Relaxed structures from a DFT study of Al on Si's site at the Si core of the basal 90° Shockley partial in SiC (P63mc)

They can include metastable forms and reference structures, such as a clean host or a free molecule. Learned potentials proposed many of the starting structures, and made any amorphous part.

The defect in the dipole's cell (AlC448Si447, charge -1), relaxed in r2SCAN:
896
Lattice="19.5527 -20.1928 -1.5565 17.7566 20.1928 1.5522 0 0 12.3107" pbc="T T T"
Si 8.975 -2.387 -0.185
C 14.163 -10.427 -0.083
C 8.889 -5.504 -0.063
C 17.58 -17.966 -0.014
Si 19.371 -17.342 -0.01
C 19.457 -15.453 -0.012
Si 15.938 -14.787 -0.01
Si 21.243 -14.823 -0.012
C 15.97 -12.904 -0.01
C 21.289 -12.923 -0.014
Si 14.2 -12.262 -0.021
Si 19.514 -12.286 -0.01
Si 24.854 -12.31 -0.02
C 19.539 -10.395 -0.02
C 24.869 -10.398 -0.015
Si 12.436 -9.798 -0.026
Si 17.749 -9.774 0.001
Si 23.085 -9.756 -0.013
Si 28.434 -9.761 -0.016
C 12.411 -7.916 -0.021
C 17.722 -7.872 -0.009
C 23.078 -7.844 -0.01
C 28.443 -7.831 -0.009
Si 8.885 -7.355 -0.035
Si 14.177 -7.276 -0.001
Si 19.485 -7.243 -0.008
Si 24.857 -7.198 -0.008
Si 30.235 -7.205 -0.017
C 14.124 -5.39 -0.018
C 19.438 -5.349 -0.008
C 24.83 -5.286 -0.003
C 30.261 -5.289 -0.021
Si 10.647 -4.889 -0.019
Si 5.41 -4.813 -0.021
Si 15.873 -4.747 -0.005
Si 21.2 -4.707 -0.009
Si 32.082 -4.689 -0.011
Si 26.618 -4.618 0.031
C 10.652 -3.055 -0.01
C 5.49 -2.926 -0.019
C 15.774 -2.852 0
C 21.087 -2.81 -0.011
C 32.164 -2.784 -0.016
Si 13.988 -2.254 0.002
Si 3.791 -2.238 0.01
Si 19.266 -2.196 -0.006
Si 24.641 -2.116 0.012
Si 30.376 -2.107 -0.029
C 13.784 -0.363 0.027
C 19.056 -0.31 -0.004
C 36.012 -0.304 -0.006
C 26.564 -2.684 0.092
C 4.055 -0.346 0.071
Si 5.932 0.243 0.122
Si 11.991 0.228 0.071
Si 27.169 0.536 0.371
Si 9.406 0.204 1.201
C 8.071 -3.028 1.362
Si 25.078 0.534 1.404
C 8.968 2.096 1.413
C 20.233 -17.981 1.533
C 22.121 -15.467 1.529
C 16.808 -15.433 1.527
Si 23.92 -14.851 1.522
Si 18.588 -14.809 1.527
C 13.326 -12.882 1.528
C 18.635 -12.927 1.527
C 23.957 -12.939 1.521
Si 16.868 -12.268 1.527
Si 22.179 -12.295 1.525
C 11.549 -10.409 1.526
C 16.945 -10.424 1.527
C 22.197 -10.395 1.527
C 27.542 -10.408 1.522
Si 9.778 -9.808 1.523
Al 15.085 -9.774 1.527
Si 20.41 -9.764 1.528
Si 25.761 -9.754 1.525
C 9.763 -7.942 1.511
C 20.393 -7.862 1.529
C 15.061 -7.805 1.525
C 25.763 -7.832 1.529
Si 11.536 -7.331 1.525
Si 16.81 -7.249 1.528
Si 22.165 -7.227 1.529
Si 27.549 -7.188 1.534
C 6.256 -5.456 1.515
C 11.509 -5.464 1.529
C 16.782 -5.354 1.531
C 22.12 -5.33 1.531
C 27.558 -5.268 1.547
Si 8.031 -4.878 1.457
Si 13.244 -4.786 1.529
Si 18.528 -4.721 1.532
Si 23.891 -4.676 1.534
Si 29.385 -4.656 1.533
C 2.889 -2.871 1.541
C 13.166 -2.891 1.541
C 18.416 -2.825 1.534
C 23.776 -2.781 1.536
C 29.455 -2.76 1.533
Si 6.373 -2.359 1.526
Si 11.396 -2.312 1.526
Si 16.61 -2.216 1.541
Si 21.938 -2.175 1.533
Si 33.118 -2.173 1.527
C 21.692 -0.292 1.53
C 33.361 -0.282 1.501
Si 19.892 0.329 1.54
Si 35.162 0.338 1.524
Si 29.927 0.395 1.524
C 14.382 2.18 1.55
C 19.724 2.222 1.542
Si 5.182 2.797 1.544
Si 10.753 2.757 1.515
Si 16.153 2.822 1.545
Si 21.468 2.865 1.54
Si 31.859 2.897 1.544
C 5.25 4.697 1.535
C 10.688 4.661 1.53
C 16.067 4.714 1.542
C 21.395 4.75 1.545
C 31.921 4.778 1.542
Si 7.057 5.308 1.508
Si 12.47 5.316 1.539
Si 17.838 5.355 1.542
Si 28.427 5.459 1.548
C 7.08 7.23 1.526
C 12.444 7.227 1.54
C 17.797 7.251 1.543
C 23.117 7.283 1.547
C 28.425 7.322 1.542
Si 10.655 7.854 1.537
Si 16.013 7.87 1.543
Si 21.342 7.887 1.544
Si 26.653 7.917 1.548
C 10.659 9.773 1.541
C 16.007 9.765 1.544
C 21.327 9.765 1.542
C 26.64 9.777 1.538
Si 14.23 10.402 1.544
Si 19.558 10.396 1.543
Si 24.868 10.383 1.54
C 14.252 12.309 1.547
C 19.571 12.287 1.544
C 24.864 12.251 1.535
Si 16.04 12.93 1.546
Si 21.347 12.898 1.542
C 16.096 14.824 1.549
C 21.389 14.781 1.543
Si 17.892 15.45 1.549
Si 27.662 -2.093 1.608
C 11.154 -0.419 1.592
C 1.345 -0.317 1.551
C 16.392 -0.328 1.558
Si 3.152 0.303 1.567
Si 14.57 0.285 1.582
C 3.354 2.194 1.551
C 30.083 2.287 1.558
C 24.91 2.386 1.551
Si 26.663 2.992 1.602
C 26.664 4.846 1.574
Si 23.147 5.404 1.551
C 18.005 17.346 1.555
Si 16.257 17.995 1.552
C 28.156 -0.24 1.737
C 6.745 -0.523 1.758
C 8.277 -0.527 2.471
Si 8.809 -2.359 2.905
Si 8.885 -7.342 3.045
C 8.878 -5.48 3.02
Si 10.62 -4.834 3.049
Si 24.682 -2.12 3.044
C 24.409 -0.237 3.001
C 30.821 -0.25 3.015
Si 22.553 0.36 3.049
Si 7.942 2.719 2.971
C 7.955 4.642 3.026
C 17.575 -17.965 3.066
Si 19.367 -17.341 3.07
C 19.455 -15.452 3.068
Si 15.949 -14.774 3.066
Si 21.241 -14.822 3.066
C 15.977 -12.896 3.066
C 21.287 -12.922 3.065
Si 14.202 -12.264 3.078
Si 19.513 -12.286 3.064
Si 24.856 -12.311 3.058
C 14.165 -10.429 3.137
C 19.538 -10.396 3.076
C 24.87 -10.399 3.064
Si 12.439 -9.802 3.076
Si 17.748 -9.775 3.054
Si 23.086 -9.757 3.066
Si 28.433 -9.76 3.064
C 12.418 -7.926 3.061
C 17.721 -7.874 3.066
C 23.078 -7.845 3.068
C 28.443 -7.83 3.074
Si 14.179 -7.277 3.051
Si 19.484 -7.244 3.067
Si 24.858 -7.2 3.068
Si 30.235 -7.205 3.075
C 14.127 -5.391 3.072
C 19.437 -5.35 3.071
C 24.833 -5.289 3.069
C 30.263 -5.289 3.084
Si 5.41 -4.819 3.064
Si 15.872 -4.745 3.069
Si 21.198 -4.709 3.07
Si 32.088 -4.697 3.074
Si 26.621 -4.621 3.076
C 5.496 -2.94 3.072
C 10.574 -2.936 3.056
C 15.77 -2.848 3.078
C 21.081 -2.815 3.071
C 32.184 -2.803 3.079
C 26.572 -2.688 3.078
Si 3.786 -2.248 3.08
Si 13.979 -2.248 3.085
Si 19.263 -2.198 3.074
Si 30.414 -2.111 3.07
C 13.699 -0.363 3.14
C 3.973 -0.35 3.11
C 19.046 -0.312 3.073
C 36.002 -0.303 3.075
Si 5.766 0.24 3.146
Si 0.504 0.322 3.093
Si 17.246 0.312 3.086
Si 32.564 0.362 3.052
C 6.069 2.131 3.067
C 11.662 2.121 3.086
C 17.07 2.206 3.082
C 22.354 2.247 3.081
C 32.711 2.254 3.076
C 27.526 2.376 3.149
Si 2.487 2.831 3.092
Si 13.453 2.783 3.089
Si 18.825 2.844 3.079
Si 24.071 2.93 3.101
Si 34.485 2.874 3.076
Si 29.278 3.001 3.093
C 13.377 4.682 3.08
C 18.74 4.731 3.081
C 24.03 4.801 3.101
C 29.3 4.85 3.083
Si 9.759 5.279 3.065
Si 15.157 5.335 3.082
Si 20.5 5.374 3.082
Si 25.783 5.446 3.107
Si 31.072 5.443 3.082
C 9.759 7.209 3.075
C 15.122 7.239 3.082
C 20.462 7.263 3.082
C 25.768 7.311 3.091
Si 7.979 7.864 3.069
Si 13.333 7.861 3.081
Si 18.683 7.878 3.082
Si 23.995 7.904 3.086
Si 29.316 7.924 3.082
C 13.332 9.768 3.083
C 18.671 9.765 3.082
C 23.981 9.77 3.08
Si 11.554 10.419 3.081
Si 16.899 10.399 3.082
Si 22.211 10.39 3.081
C 11.569 12.343 3.085
C 16.918 12.297 3.084
C 22.216 12.271 3.08
Si 18.7 12.918 3.084
Si 23.991 12.868 3.073
Si 13.367 12.951 3.084
C 18.754 14.808 3.087
C 13.412 14.851 3.085
Si 20.54 15.427 3.084
Si 15.223 15.468 3.087
C 15.329 17.365 3.088
Si 18.912 17.98 3.095
Si 11.821 0.22 3.187
Si 27.876 0.564 3.444
Si 8.339 0.213 4.293
C 8.057 -3.007 4.496
Si 29.97 0.54 4.472
C 8.796 2.082 4.502
C 20.232 -17.98 4.608
Si 22.037 -17.358 4.611
C 22.121 -15.465 4.604
C 16.804 -15.435 4.605
Si 18.583 -14.807 4.606
Si 23.919 -14.849 4.597
C 13.316 -12.904 4.615
C 18.624 -12.913 4.605
C 23.956 -12.938 4.597
Si 16.853 -12.276 4.602
Si 22.18 -12.294 4.603
C 11.532 -10.41 4.611
C 16.86 -10.396 4.605
C 22.199 -10.394 4.608
C 27.541 -10.409 4.6
Si 9.769 -9.81 4.602
Si 15.07 -9.783 4.602
Si 20.414 -9.762 4.607
Si 25.762 -9.754 4.603
C 9.763 -7.944 4.585
C 15.06 -7.89 4.603
C 20.395 -7.859 4.607
C 25.762 -7.83 4.608
Si 11.532 -7.326 4.586
Si 16.82 -7.263 4.602
Si 22.168 -7.223 4.607
Si 27.544 -7.178 4.613
C 6.256 -5.462 4.597
C 11.506 -5.457 4.583
C 16.771 -5.371 4.608
C 22.127 -5.324 4.609
C 27.535 -5.244 4.625
Si 8.022 -4.869 4.556
Si 13.247 -4.794 4.604
Si 18.524 -4.728 4.608
Si 23.903 -4.669 4.607
Si 29.339 -4.604 4.609
C 2.891 -2.865 4.621
C 13.179 -2.911 4.615
C 18.411 -2.832 4.612
C 23.81 -2.766 4.599
C 29.338 -2.631 4.605
Si 11.414 -2.364 4.626
Si 6.377 -2.299 4.608
Si 16.61 -2.217 4.617
Si 21.949 -2.173 4.603
Si 33.129 -2.174 4.609
C 1.36 -0.318 4.641
C 16.405 -0.329 4.624
C 21.693 -0.292 4.58
C 33.362 -0.283 4.607
Si 14.595 0.287 4.64
Si 19.891 0.328 4.602
Si 35.16 0.339 4.617
Si 25.118 0.387 4.6
C 3.368 2.188 4.635
C 14.398 2.182 4.623
C 19.719 2.221 4.617
C 24.957 2.285 4.632
C 30.141 2.389 4.621
Si 10.683 2.684 4.598
Si 5.202 2.782 4.627
Si 16.161 2.825 4.621
Si 21.462 2.865 4.617
Si 31.892 2.939 4.617
C 10.655 4.62 4.61
C 5.257 4.687 4.615
C 16.072 4.715 4.62
C 21.392 4.751 4.621
C 26.662 4.833 4.649
C 31.94 4.807 4.619
Si 7.064 5.295 4.588
Si 12.452 5.296 4.616
Si 17.84 5.357 4.62
Si 23.141 5.417 4.627
Si 28.427 5.449 4.631
C 7.082 7.222 4.604
C 12.436 7.216 4.618
C 17.799 7.252 4.62
C 23.113 7.291 4.624
C 28.425 7.315 4.623
Si 10.653 7.855 4.614
Si 16.014 7.871 4.62
Si 21.339 7.89 4.622
Si 26.653 7.915 4.626
C 10.659 9.773 4.619
C 16.007 9.766 4.621
C 21.325 9.767 4.62
C 26.64 9.775 4.616
Si 14.23 10.405 4.621
Si 19.557 10.397 4.621
Si 24.869 10.384 4.617
C 14.251 12.312 4.623
C 19.57 12.287 4.622
C 24.865 12.255 4.612
Si 16.041 12.931 4.623
Si 21.346 12.898 4.62
C 16.096 14.825 4.625
C 21.388 14.779 4.621
Si 17.892 15.451 4.626
C 18.004 17.349 4.632
Si 16.254 17.996 4.63
Si 27.379 -2.064 4.674
C 6.593 -0.403 4.688
Si 3.18 0.298 4.667
Si 26.669 2.973 4.676
C 11.023 -0.533 4.836
C 26.893 -0.233 4.799
C 9.481 -0.554 5.513
Si 8.974 -2.387 5.97
C 17.58 -17.966 6.141
Si 19.37 -17.34 6.146
C 19.456 -15.449 6.145
Si 15.938 -14.793 6.143
Si 21.243 -14.822 6.144
C 15.969 -12.905 6.144
C 21.285 -12.921 6.142
Si 14.202 -12.273 6.144
Si 19.51 -12.286 6.142
Si 24.854 -12.309 6.136
C 19.523 -10.395 6.144
C 24.87 -10.398 6.142
Si 12.428 -9.794 6.141
Si 17.739 -9.766 6.14
Si 23.086 -9.756 6.144
Si 28.434 -9.76 6.139
C 12.41 -7.917 6.137
C 17.721 -7.872 6.145
C 23.078 -7.844 6.146
C 28.443 -7.831 6.146
Si 8.884 -7.354 6.12
Si 14.173 -7.285 6.139
Si 19.488 -7.243 6.145
Si 24.858 -7.198 6.147
Si 30.235 -7.205 6.138
C 8.888 -5.504 6.093
C 14.128 -5.404 6.147
C 19.436 -5.35 6.147
C 30.262 -5.289 6.135
Si 10.645 -4.888 6.136
Si 5.409 -4.813 6.134
Si 15.873 -4.751 6.147
Si 21.2 -4.707 6.146
Si 32.082 -4.689 6.144
C 10.651 -3.055 6.146
C 5.49 -2.926 6.136
C 21.086 -2.81 6.144
C 32.164 -2.784 6.139
Si 19.264 -2.199 6.149
Si 30.376 -2.107 6.127
C 24.233 -0.261 6.104
C 36.012 -0.304 6.15
C 30.643 -0.217 6.079
Si 22.489 0.351 6.129
Si 32.498 0.372 6.124
C 11.689 2.122 6.142
Si 7.953 2.723 6.09
C 7.959 4.645 6.125
Si 9.759 5.283 6.144
Si 7.979 7.863 6.146
C 14.203 -10.401 6.155
C 24.83 -5.286 6.152
Si 26.619 -4.618 6.186
C 15.773 -2.856 6.156
C 26.564 -2.684 6.247
Si 13.988 -2.253 6.159
Si 3.79 -2.238 6.166
Si 24.641 -2.116 6.167
C 13.784 -0.363 6.183
C 4.055 -0.346 6.226
C 19.055 -0.312 6.153
Si 11.991 0.229 6.226
Si 0.5 0.323 6.168
Si 17.241 0.311 6.166
C 6.099 2.14 6.183
C 17.068 2.205 6.163
C 22.345 2.246 6.152
C 32.699 2.255 6.155
C 27.513 2.352 6.227
Si 13.465 2.795 6.153
Si 18.825 2.841 6.159
Si 24.065 2.934 6.155
Si 29.268 2.946 6.176
Si 34.481 2.87 6.158
C 13.382 4.689 6.155
C 18.74 4.73 6.159
C 24.027 4.802 6.159
C 29.29 4.815 6.169
Si 15.16 5.339 6.156
Si 20.5 5.373 6.16
Si 25.783 5.443 6.181
Si 31.062 5.423 6.162
C 9.76 7.211 6.152
C 15.124 7.241 6.158
C 20.462 7.262 6.16
C 25.767 7.309 6.167
Si 13.335 7.86 6.156
Si 18.683 7.878 6.16
Si 23.994 7.903 6.163
Si 29.311 7.921 6.162
C 13.334 9.765 6.158
C 18.671 9.765 6.16
C 23.98 9.77 6.157
Si 11.556 10.415 6.158
Si 16.898 10.399 6.16
Si 22.211 10.39 6.158
C 11.575 12.332 6.163
C 16.918 12.298 6.162
C 22.215 12.27 6.158
Si 13.369 12.949 6.164
Si 18.7 12.919 6.161
Si 23.992 12.865 6.152
C 13.418 14.847 6.167
C 18.753 14.809 6.164
Si 20.54 15.43 6.163
Si 15.226 15.466 6.166
C 15.336 17.364 6.169
Si 18.914 17.98 6.175
Si 5.932 0.243 6.278
Si 27.169 0.537 6.527
Si 9.406 0.204 7.357
C 8.07 -3.028 7.518
Si 8.03 -4.878 7.612
Si 25.078 0.534 7.56
C 8.968 2.096 7.568
C 20.232 -17.98 7.688
C 22.121 -15.466 7.684
C 16.807 -15.433 7.682
Si 23.92 -14.85 7.677
Si 18.583 -14.806 7.682
C 13.323 -12.886 7.683
C 18.624 -12.912 7.682
C 23.955 -12.939 7.676
Si 16.853 -12.278 7.682
Si 22.178 -12.294 7.681
C 11.543 -10.412 7.681
C 16.861 -10.397 7.682
C 22.194 -10.394 7.682
C 27.543 -10.408 7.678
Si 9.77 -9.809 7.679
Si 15.081 -9.778 7.682
Si 20.407 -9.762 7.683
Si 25.763 -9.754 7.68
C 9.763 -7.943 7.666
C 15.062 -7.892 7.681
C 20.393 -7.861 7.685
C 25.764 -7.831 7.685
Si 11.531 -7.327 7.681
Si 16.823 -7.259 7.684
Si 22.166 -7.226 7.685
Si 27.549 -7.188 7.69
C 6.255 -5.456 7.671
C 11.507 -5.463 7.684
C 16.772 -5.37 7.687
C 22.119 -5.33 7.687
C 27.558 -5.268 7.702
Si 13.242 -4.789 7.684
Si 18.525 -4.728 7.687
Si 23.891 -4.676 7.689
Si 29.385 -4.656 7.688
C 2.889 -2.871 7.696
C 13.166 -2.894 7.696
C 18.412 -2.832 7.689
C 23.776 -2.781 7.691
C 29.456 -2.76 7.688
Si 6.373 -2.359 7.681
Si 11.396 -2.312 7.681
Si 16.609 -2.218 7.696
Si 21.937 -2.175 7.688
Si 33.118 -2.173 7.682
C 11.155 -0.42 7.747
C 1.345 -0.318 7.706
C 16.392 -0.329 7.713
C 21.692 -0.292 7.686
C 33.361 -0.282 7.656
Si 3.152 0.303 7.723
Si 14.57 0.286 7.738
Si 19.892 0.328 7.695
Si 35.162 0.338 7.679
Si 29.927 0.395 7.679
C 3.354 2.194 7.706
C 14.382 2.18 7.705
C 19.724 2.221 7.697
C 30.083 2.286 7.714
C 24.91 2.385 7.707
Si 5.182 2.797 7.699
Si 10.753 2.757 7.67
Si 16.154 2.822 7.701
Si 21.468 2.865 7.695
Si 31.859 2.893 7.7
C 5.25 4.697 7.691
C 10.688 4.661 7.686
C 16.067 4.714 7.697
C 21.395 4.75 7.7
C 26.663 4.845 7.729
C 31.921 4.774 7.7
Si 7.057 5.308 7.664
Si 12.47 5.316 7.694
Si 17.838 5.356 7.698
Si 23.147 5.404 7.706
Si 28.426 5.458 7.703
C 7.08 7.23 7.682
C 12.444 7.227 7.696
C 17.798 7.251 7.698
C 23.116 7.283 7.702
C 28.421 7.32 7.699
Si 10.655 7.854 7.693
Si 16.013 7.87 7.698
Si 21.341 7.887 7.699
Si 26.649 7.916 7.704
C 10.659 9.773 7.697
C 16.007 9.765 7.699
C 21.326 9.765 7.697
C 26.635 9.776 7.696
Si 14.23 10.402 7.699
Si 19.557 10.396 7.698
Si 24.864 10.383 7.696
C 14.252 12.309 7.702
C 19.571 12.287 7.699
C 24.863 12.251 7.69
Si 16.04 12.93 7.702
Si 21.347 12.899 7.697
C 16.096 14.824 7.704
C 21.389 14.781 7.698
Si 17.892 15.45 7.704
C 18.005 17.346 7.71
Si 16.257 17.995 7.707
Si 27.662 -2.093 7.763
Si 26.662 2.991 7.758
C 6.745 -0.522 7.913
C 28.156 -0.241 7.893
C 8.277 -0.527 8.626
Si 8.808 -2.359 9.061
Si 7.942 2.719 9.127
C 17.575 -17.965 9.221
Si 19.366 -17.339 9.225
C 19.453 -15.448 9.222
Si 15.949 -14.779 9.223
Si 21.24 -14.821 9.221
C 15.976 -12.897 9.222
C 21.284 -12.92 9.22
Si 14.205 -12.275 9.223
Si 19.509 -12.286 9.223
Si 24.856 -12.311 9.213
C 14.206 -10.404 9.21
C 19.523 -10.395 9.222
C 24.871 -10.399 9.218
Si 12.431 -9.798 9.219
Si 17.738 -9.768 9.226
Si 23.087 -9.756 9.22
Si 28.434 -9.76 9.22
C 12.417 -7.927 9.214
C 17.72 -7.873 9.223
C 23.079 -7.845 9.223
C 28.443 -7.831 9.229
Si 8.883 -7.341 9.201
Si 14.175 -7.287 9.222
Si 19.487 -7.244 9.224
Si 24.858 -7.2 9.223
Si 30.235 -7.205 9.231
C 8.877 -5.479 9.175
C 14.131 -5.404 9.219
C 19.435 -5.352 9.226
C 24.833 -5.289 9.224
C 30.263 -5.289 9.239
Si 5.41 -4.819 9.22
Si 10.618 -4.833 9.205
Si 15.873 -4.749 9.227
Si 21.197 -4.709 9.226
Si 32.088 -4.697 9.23
Si 26.622 -4.621 9.231
C 5.496 -2.94 9.228
C 10.573 -2.936 9.211
C 15.77 -2.852 9.233
C 21.08 -2.815 9.226
C 32.184 -2.803 9.234
C 26.572 -2.689 9.234
Si 3.785 -2.248 9.236
Si 13.979 -2.247 9.239
Si 19.262 -2.2 9.229
Si 24.682 -2.12 9.2
Si 30.414 -2.111 9.225
C 19.045 -0.314 9.228
C 30.821 -0.25 9.17
C 36.002 -0.302 9.23
C 24.409 -0.238 9.157
Si 0.504 0.322 9.248
Si 17.246 0.311 9.241
Si 22.553 0.36 9.204
Si 32.564 0.361 9.207
C 6.069 2.131 9.222
C 11.662 2.121 9.241
C 17.07 2.206 9.237
C 22.353 2.247 9.236
C 32.711 2.251 9.232
Si 2.487 2.832 9.248
Si 13.453 2.783 9.245
Si 18.825 2.844 9.234
Si 34.485 2.872 9.232
Si 29.277 2.998 9.248
C 7.955 4.642 9.181
C 13.377 4.682 9.236
C 18.74 4.731 9.236
C 29.299 4.848 9.238
Si 9.759 5.279 9.22
Si 15.157 5.336 9.237
Si 20.5 5.374 9.238
Si 31.07 5.436 9.237
C 9.76 7.209 9.23
C 15.122 7.24 9.237
C 20.462 7.263 9.238
C 25.765 7.31 9.246
Si 7.979 7.864 9.225
Si 13.333 7.861 9.237
Si 18.683 7.878 9.237
Si 23.992 7.904 9.241
Si 29.309 7.918 9.237
C 13.332 9.768 9.238
C 18.671 9.765 9.237
C 23.977 9.77 9.235
Si 11.554 10.42 9.236
Si 16.898 10.399 9.238
Si 22.209 10.39 9.236
C 11.569 12.343 9.24
C 16.918 12.297 9.24
C 22.215 12.271 9.235
Si 18.7 12.918 9.239
Si 23.99 12.868 9.229
Si 13.367 12.951 9.239
C 18.753 14.808 9.242
C 13.412 14.851 9.241
Si 20.54 15.427 9.24
Si 15.223 15.467 9.242
C 15.329 17.365 9.244
Si 18.912 17.98 9.25
C 13.699 -0.363 9.294
C 3.973 -0.35 9.265
Si 5.766 0.24 9.301
Si 11.821 0.22 9.342
C 27.526 2.375 9.304
Si 24.07 2.929 9.256
C 24.029 4.8 9.256
Si 25.782 5.445 9.262
Si 27.876 0.564 9.599
Si 8.339 0.213 10.448
Si 29.97 0.539 10.628
Si 9.769 -9.809 10.75
C 9.763 -7.944 10.738
Si 11.532 -7.325 10.747
C 11.505 -5.457 10.736
Si 8.022 -4.869 10.712
C 8.057 -3.007 10.651
C 21.693 -0.292 10.735
C 8.796 2.082 10.658
Si 7.064 5.295 10.743
C 20.232 -17.98 10.762
Si 22.037 -17.358 10.765
C 22.121 -15.465 10.758
C 16.804 -15.435 10.762
Si 18.583 -14.807 10.763
Si 23.919 -14.849 10.752
C 13.316 -12.904 10.754
C 18.624 -12.913 10.761
C 23.956 -12.938 10.751
Si 16.853 -12.276 10.766
Si 22.179 -12.294 10.757
C 11.532 -10.411 10.75
C 16.86 -10.396 10.763
C 22.199 -10.394 10.756
C 27.541 -10.409 10.755
Si 15.07 -9.782 10.762
Si 20.414 -9.762 10.759
Si 25.762 -9.754 10.758
C 15.06 -7.89 10.76
C 20.395 -7.859 10.762
C 25.762 -7.83 10.763
Si 16.82 -7.263 10.766
Si 22.168 -7.223 10.762
Si 27.544 -7.178 10.768
C 6.256 -5.462 10.752
C 16.771 -5.371 10.765
C 22.127 -5.324 10.763
C 27.535 -5.244 10.781
Si 13.247 -4.794 10.757
Si 18.524 -4.728 10.766
Si 23.903 -4.669 10.762
Si 29.339 -4.604 10.765
C 2.891 -2.866 10.776
C 13.179 -2.911 10.765
C 18.411 -2.832 10.768
C 23.81 -2.766 10.754
C 29.338 -2.631 10.761
Si 11.414 -2.364 10.78
Si 6.377 -2.3 10.764
Si 16.61 -2.217 10.772
Si 21.949 -2.173 10.758
Si 33.129 -2.174 10.764
Si 27.379 -2.064 10.829
C 6.593 -0.403 10.843
C 1.36 -0.318 10.796
C 16.405 -0.329 10.778
C 33.362 -0.283 10.762
Si 3.18 0.298 10.822
Si 14.595 0.287 10.795
Si 19.891 0.328 10.757
Si 35.16 0.339 10.773
Si 25.118 0.387 10.755
C 3.369 2.188 10.789
C 14.398 2.182 10.778
C 19.719 2.221 10.771
C 24.957 2.284 10.788
C 30.141 2.388 10.777
Si 10.683 2.684 10.754
Si 5.202 2.783 10.783
Si 16.161 2.825 10.776
Si 21.462 2.865 10.772
Si 31.893 2.936 10.772
Si 26.668 2.973 10.831
C 10.655 4.62 10.765
C 5.257 4.687 10.77
C 16.072 4.715 10.775
C 21.392 4.751 10.776
C 26.661 4.832 10.804
C 31.941 4.803 10.773
Si 12.452 5.296 10.771
Si 17.84 5.357 10.775
Si 23.14 5.417 10.783
Si 28.426 5.447 10.787
C 7.082 7.222 10.759
C 12.436 7.216 10.773
C 17.799 7.252 10.776
C 23.112 7.29 10.78
C 28.421 7.313 10.777
Si 10.653 7.855 10.77
Si 16.014 7.871 10.775
Si 21.339 7.891 10.777
Si 26.65 7.915 10.781
C 10.659 9.773 10.774
C 16.007 9.766 10.776
C 21.325 9.767 10.776
C 26.634 9.774 10.769
Si 14.23 10.405 10.776
Si 19.556 10.397 10.776
Si 24.865 10.384 10.771
C 14.251 12.312 10.778
C 19.57 12.287 10.777
C 24.864 12.255 10.767
Si 16.041 12.931 10.778
Si 21.346 12.898 10.775
C 16.096 14.825 10.781
C 21.388 14.779 10.777
Si 17.892 15.451 10.781
C 18.004 17.349 10.788
Si 16.254 17.995 10.785
C 11.023 -0.533 10.991
C 26.893 -0.234 10.954
C 9.482 -0.554 11.668
C 30.643 -0.217 12.235
Si 7.953 2.723 12.246
C 24.232 -0.261 12.259
Si 0.5 0.323 12.322
Si 17.241 0.311 12.321
Si 22.488 0.351 12.285
Si 32.498 0.372 12.28
C 6.099 2.14 12.339
C 11.689 2.122 12.297
C 17.068 2.205 12.317
C 22.345 2.246 12.307
C 32.699 2.255 12.311
Si 13.465 2.795 12.308
Si 18.825 2.841 12.314
Si 24.065 2.934 12.31
Si 29.268 2.946 12.331
Si 34.481 2.87 12.314
C 7.959 4.645 12.281
C 13.382 4.689 12.311
C 18.74 4.73 12.315
C 24.027 4.803 12.314
C 29.29 4.815 12.323
Si 9.759 5.283 12.3
Si 15.16 5.339 12.312
Si 20.5 5.373 12.316
Si 25.783 5.443 12.336
Si 31.062 5.423 12.312
C 9.76 7.211 12.307
C 15.124 7.241 12.313
C 20.462 7.262 12.316
C 25.767 7.309 12.323
Si 7.979 7.863 12.302
Si 13.335 7.86 12.311
Si 18.683 7.878 12.315
Si 23.994 7.903 12.318
Si 29.311 7.921 12.313
C 13.334 9.765 12.313
C 18.671 9.765 12.315
C 23.98 9.77 12.313
Si 11.556 10.415 12.314
Si 16.898 10.399 12.316
Si 22.211 10.39 12.314
C 11.575 12.332 12.318
C 16.918 12.298 12.317
C 22.215 12.27 12.313
Si 13.369 12.949 12.319
Si 18.7 12.919 12.317
Si 23.992 12.865 12.308
C 13.418 14.847 12.323
C 18.753 14.809 12.319
Si 20.54 15.43 12.318
Si 15.226 15.466 12.321
C 15.336 17.363 12.324
Si 18.914 17.98 12.33
C 27.513 2.351 12.383
